Relaxed surfaces of La2Zr2O7 (Fd-3m)

Miller indices refer to the conventional cell with roughly a = 10.8 Å. A slab's termination, or an adsorbate's site, needn't be the most stable one. Unless it was free, the lattice is the bulk crystal's, which may come from another functional.

A (100) slab (8 La, 28 O and 8 Zr atoms), relaxed in r2SCAN+rVV10:
44
Lattice="7.6267 0 0 0 7.6267 0 0 0 26.4258" pbc="T T F"
Zr 3.919 0 8.114
La 0.388 3.813 8.239
O 5.624 0 8.84
O 3.265 1.509 9.01
O 3.265 6.117 9.01
O 5.964 3.813 9.051
O 0.316 1.784 9.185
O 0.316 5.842 9.185
O 1.882 3.813 9.975
La 5.784 1.962 10.472
La 5.784 5.665 10.472
Zr 1.797 1.869 10.594
Zr 1.797 5.758 10.594
O 1.877 0 11.502
O 5.743 0 11.819
O 3.521 2.219 11.784
O 3.521 5.408 11.784
O 0.281 2.211 11.94
O 0.281 5.416 11.94
O 5.726 3.813 12.357
Zr 3.786 3.813 13.108
La 3.796 0 13.152
La 7.61 0 13.274
Zr 7.6 3.813 13.318
O 1.912 3.813 14.069
O 4.095 2.211 14.486
O 4.095 5.416 14.486
O 1.93 0 14.607
O 7.334 2.219 14.642
O 7.334 5.408 14.642
O 5.69 0 14.924
Zr 5.61 1.869 15.832
Zr 5.61 5.758 15.832
La 1.97 1.962 15.954
La 1.97 5.665 15.954
O 5.695 3.813 16.451
O 4.129 1.784 17.24
O 4.129 5.842 17.24
O 7.078 1.509 17.416
O 2.151 3.813 17.375
O 7.078 6.117 17.416
O 1.811 0 17.586
La 4.202 3.813 18.187
Zr 0.106 0 18.311

A (100) slab (12 La, 42 O and 12 Zr atoms), relaxed in r2SCAN+rVV10 with the first 28 atoms held:
66
Lattice="7.6267 0 0 0 7.6267 0 0 0 31.8187" pbc="T T F"
O 5.72 3.813 12.329
La 0 0 13.213
La 3.813 0 13.213
Zr 0 3.813 13.213
Zr 3.813 3.813 13.213
O 1.907 3.813 14.097
O 1.907 0 14.561
O 4.142 2.235 14.561
O 7.298 2.235 14.561
O 4.142 5.392 14.561
O 7.298 5.392 14.561
O 5.72 0 15.026
La 1.907 1.907 15.909
Zr 5.72 1.907 15.909
La 1.907 5.72 15.909
Zr 5.72 5.72 15.909
O 5.72 3.813 16.793
O 4.142 1.578 17.258
O 7.298 1.578 17.258
O 1.907 3.813 17.258
O 4.142 6.048 17.258
O 7.298 6.048 17.258
O 1.907 0 17.722
Zr 0 0 18.606
Zr 3.813 0 18.606
La 0 3.813 18.606
La 3.813 3.813 18.606
O 5.72 0 19.49
Zr 3.964 0 8.121
La 0.414 3.813 8.243
O 5.678 0 8.805
O 3.355 1.509 9.057
O 5.983 3.813 9.053
O 3.355 6.118 9.057
O 0.369 1.785 9.173
O 0.369 5.842 9.173
O 1.931 3.813 9.977
La 5.773 1.966 10.472
La 5.773 5.661 10.472
Zr 1.848 1.868 10.592
Zr 1.848 5.758 10.592
O 1.898 0 11.507
O 5.732 0 11.812
O 3.519 2.212 11.849
O 3.519 5.415 11.849
O 0.29 2.199 11.897
O 0.29 5.428 11.897
O 0.29 1.614 19.921
O 0.29 6.012 19.921
O 3.519 1.601 19.97
O 5.732 3.813 20.007
O 3.519 6.025 19.97
O 1.898 3.813 20.311
Zr 1.848 1.945 21.226
Zr 1.848 5.682 21.226
La 5.773 1.848 21.347
La 5.773 5.779 21.347
O 1.931 0 21.842
O 0.369 2.028 22.646
O 0.369 5.599 22.646
O 5.983 0 22.766
O 3.355 2.304 22.762
O 3.355 5.323 22.762
O 5.678 3.813 23.014
La 0.414 0 23.576
Zr 3.964 3.813 23.698
